Relaxed structures from a DFT study of these cases:
- rutile TiO2 with 1 Sb for Ti and 1 N for O in 8 formula units; lowest arrangement found, stress-free
- anatase TiO2 with 1 Sb for Ti and 1 N for O in 8 formula units; lowest arrangement found, stress-free
- α-PbO2-type TiO2 with 1 Sb for Ti and 1 N for O in 8 formula units; lowest arrangement found, stress-free

They can include metastable forms, forms that only their symmetry keeps from distorting, and reference structures, such as a clean host or a free molecule. Many lattices were held, and may come from another functional. Learned potentials proposed many of the starting structures, and made any amorphous part.

A crystal, started in the rutile structure (Ti7SbNO15), loosely relaxed in PBEsol with the lattice free:
{"group": "Cm", "cell": {"a": 13.571, "b": 6.515, "c": 6.557, "beta": 118.74}, "sites": [["N", "2a", 0.4967, 0.5, 0.2899], ["O", "2a", 0.2409, 0.5, 0.0368], ["O", "2a", 0.2416, 0.5, 0.432], ["O", "2a", 0.245, 0, 0.5452], ["O", "2a", 0.2481, 0, 0.9385], ["O", "2a", 0.4937, 0, 0.1847], ["O", "2a", 0.4947, 0, 0.7956], ["O", "2a", 0.4967, 0.5, 0.6899], ["O", "4b", 0.1191, 0.3072, 0.6146], ["O", "4b", 0.1211, 0.1959, 0.1123], ["O", "4b", 0.3679, 0.3047, 0.8596], ["O", "4b", 0.3688, 0.1906, 0.3675], ["Sb", "2a", 0.3694, 0.5, 0.3635], ["Ti", "2a", 0.1089, 0.5, 0.1088], ["Ti", "2a", 0.1171, 0, 0.5943], ["Ti", "2a", 0.2397, 0, 0.2196], ["Ti", "2a", 0.2458, 0.5, 0.7449], ["Ti", "2a", 0.363, 0, 0.8535], ["Ti", "2a", 0.4933, 0.5, 0.994], ["Ti", "2a", 0.4993, 0, 0.4974]]}

A crystal, started in the rutile structure (Ti7SbNO15), relaxed in PBEsol with the lattice free:
{"group": "Imm2", "cell": {"a": 6.541, "b": 11.915, "c": 6.519}, "sites": [["N", "2b", 0, 0.5, 0.1936], ["O", "2a", 0, 0, 0.1953], ["O", "2a", 0, 0, 0.8064], ["O", "2b", 0, 0.5, 0.8065], ["O", "4d", 0, 0.246, 0.8027], ["O", "4d", 0, 0.2516, 0.1954], ["O", "8e", 0.1932, 0.1249, 0.4961], ["O", "8e", 0.1985, 0.3717, 0.5073], ["Sb", "2b", 0, 0.5, 0.5014], ["Ti", "2a", 0, 0, 0.4795], ["Ti", "4d", 0, 0.1264, 0.9882], ["Ti", "4d", 0, 0.242, 0.5011], ["Ti", "4d", 0, 0.3759, 0.0125]]}

A crystal, started in the rutile structure (Ti7SbNO15), relaxed in r2SCAN+rVV10 with the lattice free:
{"group": "Imm2", "cell": {"a": 6.529, "b": 11.945, "c": 6.502}, "sites": [["N", "2b", 0, 0.5, 0.1937], ["O", "2a", 0, 0, 0.1951], ["O", "2a", 0, 0, 0.8051], ["O", "2b", 0, 0.5, 0.805], ["O", "4d", 0, 0.2458, 0.8022], ["O", "4d", 0, 0.2514, 0.1951], ["O", "8e", 0.1933, 0.125, 0.4954], ["O", "8e", 0.198, 0.3726, 0.5069], ["Sb", "2b", 0, 0.5, 0.5012], ["Ti", "2a", 0, 0, 0.4828], ["Ti", "4d", 0, 0.1263, 0.9902], ["Ti", "4d", 0, 0.2425, 0.5021], ["Ti", "4d", 0, 0.3763, 0.0124]]}

A crystal, started in the rutile structure (Ti7SbNO15), relaxed in LDA with the lattice free:
{"group": "Imm2", "cell": {"a": 6.486, "b": 11.828, "c": 6.456}, "sites": [["N", "2b", 0, 0.5, 0.1924], ["O", "2a", 0, 0, 0.1945], ["O", "2a", 0, 0, 0.8041], ["O", "2b", 0, 0.5, 0.805], ["O", "4d", 0, 0.2462, 0.802], ["O", "4d", 0, 0.2513, 0.1953], ["O", "8e", 0.1937, 0.1247, 0.4954], ["O", "8e", 0.1988, 0.3715, 0.5067], ["Sb", "2b", 0, 0.5, 0.4998], ["Ti", "2a", 0, 0, 0.4861], ["Ti", "4d", 0, 0.1261, 0.9926], ["Ti", "4d", 0, 0.2422, 0.5027], ["Ti", "4d", 0, 0.3757, 0.0103]]}

A crystal, started in the columbite structure (1 N, 15 O, 1 Sb and 7 Ti atoms), loosely relaxed in PBEsol with the lattice free:
24
Lattice="0.0062 -0.0077 4.9194 4.5464 5.5287 -0.0029 -4.5783 5.5551 -0.0143" pbc="T T T"
O -1.262 2.148 0.394
O -1.067 4.895 0.381
O 3.503 4.963 0.398
N -1.25 7.681 0.366
Ti -0.078 0.997 1.225
Sb 2.284 3.637 1.227
Ti -2.299 3.768 1.228
Ti -0.007 6.528 1.187
O 1.194 2.13 2.102
O -3.53 4.908 2.07
O 1.036 4.904 2.064
O 1.228 7.673 2.06
O -1.259 3.448 2.847
O -1.035 6.184 2.836
O 3.496 6.206 2.849
O -1.258 8.99 2.912
Ti -0.034 4.586 3.671
Ti -2.246 7.261 3.717
Ti 2.246 7.349 3.66
Ti 0.029 10.145 3.685
O 1.172 3.428 4.494
O -3.568 6.195 4.531
O 1.041 6.198 4.503
O 1.226 8.986 4.512

A crystal, started in the columbite structure (1 N, 15 O, 1 Sb and 7 Ti atoms), loosely relaxed in PBEsol with the lattice free:
24
Lattice="0.0037 0.0099 4.9154 4.5771 5.5476 0.0144 -4.5655 5.538 0.0075" pbc="T T T"
O -1.225 2.124 0.39
O -1.049 4.87 0.393
O 3.535 4.906 0.4
O -1.238 7.718 0.391
Ti 0.037 0.984 1.202
Ti -2.371 3.714 1.233
Ti 2.315 3.723 1.179
Sb -0.018 6.434 1.274
O 1.228 2.129 2.046
O -3.539 4.885 2.062
O 1.08 4.88 2.089
O 1.282 7.705 2.088
O -1.257 3.371 2.853
N -1.058 6.151 2.938
O 3.54 6.197 2.875
O -1.224 8.982 2.855
Ti -0.067 4.509 3.665
Ti -2.272 7.341 3.661
Ti 2.357 7.337 3.722
Ti -0.025 10.123 3.702
O 1.26 3.481 4.541
O -3.532 6.209 4.536
O 1.091 6.222 4.555
O 1.25 8.992 4.553

A crystal, started in the columbite structure (1 N, 15 O, 1 Sb and 7 Ti atoms), relaxed in PBEsol with the lattice free:
24
Lattice="-0.003 0.0053 4.9228 4.5844 5.5398 0.0031 -4.5628 5.522 0.0086" pbc="T T T"
O -1.228 2.165 0.395
O -1.031 4.892 0.401
N 3.564 4.958 0.383
O -1.21 7.626 0.388
Ti -0.095 0.866 1.182
Sb 2.316 3.674 1.228
Ti -2.284 3.754 1.242
Ti 0.11 6.499 1.255
O 1.293 2.152 2.089
O -3.462 4.901 2.072
O 1.04 4.928 2.093
O 1.28 7.66 2.087
O 3.557 6.234 2.843
O -1.229 3.434 2.875
O -0.994 6.181 2.868
O -1.183 8.942 2.913
Ti -0.054 4.571 3.723
Ti -2.273 7.247 3.679
Ti 2.338 7.342 3.746
Ti 0.043 10.122 3.739
O 1.219 3.404 4.5
O -3.503 6.183 4.514
O 1.283 8.957 4.548
O 1.068 6.202 4.558

A crystal, started in the columbite structure (1 N, 15 O, 1 Sb and 7 Ti atoms), loosely relaxed in r2SCAN+rVV10 with the lattice free:
24
Lattice="-0.0018 0.0033 4.9277 4.5755 5.5355 0.0019 -4.5575 5.5206 0.0053" pbc="T T T"
O -1.222 2.165 0.391
O -1.03 4.894 0.397
N 3.552 4.95 0.384
O -1.211 7.63 0.39
Ti -0.095 0.866 1.186
Sb 2.311 3.668 1.231
Ti -2.283 3.754 1.243
Ti 0.103 6.493 1.251
O 1.288 2.156 2.087
O -3.453 4.903 2.075
O 1.048 4.919 2.091
O 1.271 7.658 2.084
O 3.546 6.223 2.847
O -1.221 3.427 2.873
O -0.999 6.173 2.867
O -1.186 8.934 2.902
Ti -0.049 4.567 3.724
Ti -2.273 7.246 3.677
Ti 2.331 7.341 3.745
Ti 0.033 10.115 3.745
O 1.22 3.401 4.514
O -3.493 6.176 4.518
O 1.278 8.947 4.55
O 1.065 6.196 4.558

A crystal, started in the columbite structure (1 N, 15 O, 1 Sb and 7 Ti atoms), loosely relaxed in LDA with the lattice free:
24
Lattice="-0.0055 0.0051 4.8867 4.5466 5.4855 0.0007 -4.5285 5.4706 0.0108" pbc="T T T"
O -1.216 2.152 0.397
O -1.023 4.851 0.402
N 3.532 4.912 0.377
O -1.203 7.553 0.385
Ti -0.085 0.863 1.177
Sb 2.296 3.641 1.217
Ti -2.269 3.712 1.236
Ti 0.1 6.431 1.242
O 1.277 2.13 2.069
O -3.439 4.86 2.061
O 1.029 4.879 2.078
O 1.268 7.589 2.071
O -0.989 6.12 2.845
O 3.526 6.169 2.821
O -1.224 3.397 2.858
O -1.181 8.852 2.894
Ti -0.053 4.534 3.698
Ti -2.258 7.181 3.652
Ti 2.316 7.277 3.716
Ti 0.036 10.033 3.71
O 1.206 3.365 4.462
O -3.479 6.123 4.486
O 1.054 6.135 4.521
O 1.267 8.866 4.513
